Relaxed surfaces of PtMg (P4/mmm)

Miller indices refer to the conventional cell with roughly a = 3.0 Å, c = 3.4 Å. A slab's termination, or an adsorbate's site, needn't be the most stable one. Unless it was free, the lattice is the bulk crystal's, which may come from another functional.

A (101) slab (7 Mg and 7 Pt atoms), relaxed in r2SCAN:
14
Lattice="2.9747 0 0 0 4.5874 0 0 0 27.9071" pbc="T T F"
Mg 1.487 0.566 7.06
Pt 0 2.855 7.287
Pt 0 0.746 9.41
Mg 1.487 3.069 9.446
Mg 1.487 1.081 11.671
Pt 0 3.373 11.709
Pt 0 1.459 13.954
Mg 1.487 3.752 13.954
Mg 1.487 1.836 16.236
Pt 0 4.131 16.198
Pt 0 2.171 18.497
Mg 1.487 4.436 18.461
Pt 0 0.063 20.62
Mg 1.487 2.351 20.847

A (110) slab (8 Mg and 8 Pt atoms), relaxed in r2SCAN:
16
Lattice="3.4921 0 0 0 4.2069 0 0 0 29.0442" pbc="T T F"
Mg 1.746 2.103 6.999
Pt 0 0 7.335
Mg 1.746 0 9.291
Pt 0 2.103 9.254
Pt 0 0 11.379
Mg 1.746 2.103 11.36
Mg 1.746 0 13.474
Pt 0 2.103 13.469
Pt 0 0 15.575
Mg 1.746 2.103 15.57
Mg 1.746 0 17.684
Pt 0 2.103 17.666
Pt 0 0 19.79
Mg 1.746 2.103 19.754
Pt 0 2.103 21.709
Mg 1.746 0 22.045

A (100) slab (10 Mg and 10 Pt atoms), relaxed in r2SCAN:
20
Lattice="2.9747 0 0 0 6.9842 0 0 0 29.1937" pbc="T T F"
Pt 0 0 7.386
Mg 1.487 1.794 8.62
Mg 1.487 5.19 8.62
Pt 0 3.492 10.073
Pt 0 0 10.179
Mg 1.487 1.767 11.618
Mg 1.487 5.217 11.618
Pt 0 0 13.09
Pt 0 3.492 13.131
Mg 1.487 1.746 14.597
Mg 1.487 5.238 14.597
Pt 0 0 16.063
Pt 0 3.492 16.104
Mg 1.487 1.725 17.576
Mg 1.487 5.259 17.576
Pt 0 3.492 19.015
Pt 0 0 19.12
Mg 1.487 1.698 20.574
Mg 1.487 5.286 20.574
Pt 0 3.492 21.808

A (201) slab (24 Mg and 24 Pt atoms), relaxed in r2SCAN:
48
Lattice="2.9747 0 0 0 15.1827 0 0 0 30.741" pbc="T T F"
Pt 0 15.056 7.356
Mg 1.487 12.919 7.736
Mg 1.487 5.377 7.884
Pt 0 10.886 8.628
Pt 0 3.367 8.692
Mg 1.487 1.153 9.132
Mg 1.487 8.689 9.058
Pt 0 6.537 9.772
Pt 0 14.023 9.901
Mg 1.487 11.85 10.592
Mg 1.487 4.345 10.658
Pt 0 9.578 11.241
Pt 0 2.069 11.29
Mg 1.487 7.419 11.896
Mg 1.487 15.067 11.914
Pt 0 12.874 12.616
Pt 0 5.283 12.716
Mg 1.487 3.079 13.348
Mg 1.487 10.647 13.267
Pt 0 0.887 14.005
Pt 0 8.449 13.966
Mg 1.487 6.307 14.743
Mg 1.487 13.887 14.673
Pt 0 11.686 15.311
Pt 0 4.094 15.43
Mg 1.487 9.473 15.998
Mg 1.487 1.893 16.068
Pt 0 14.893 16.736
Pt 0 7.331 16.775
Mg 1.487 12.701 17.393
Mg 1.487 5.133 17.474
Pt 0 10.497 18.025
Pt 0 2.905 18.125
Mg 1.487 0.713 18.827
Mg 1.487 8.361 18.845
Pt 0 6.202 19.5
Pt 0 13.711 19.451
Mg 1.487 3.93 20.149
Mg 1.487 11.435 20.083
Pt 0 1.757 20.84
Pt 0 9.242 20.969
Mg 1.487 14.627 21.609
Mg 1.487 7.09 21.683
Pt 0 12.413 22.049
Pt 0 4.894 22.113
Mg 1.487 10.403 22.857
Mg 1.487 2.861 23.005
Pt 0 0.724 23.385
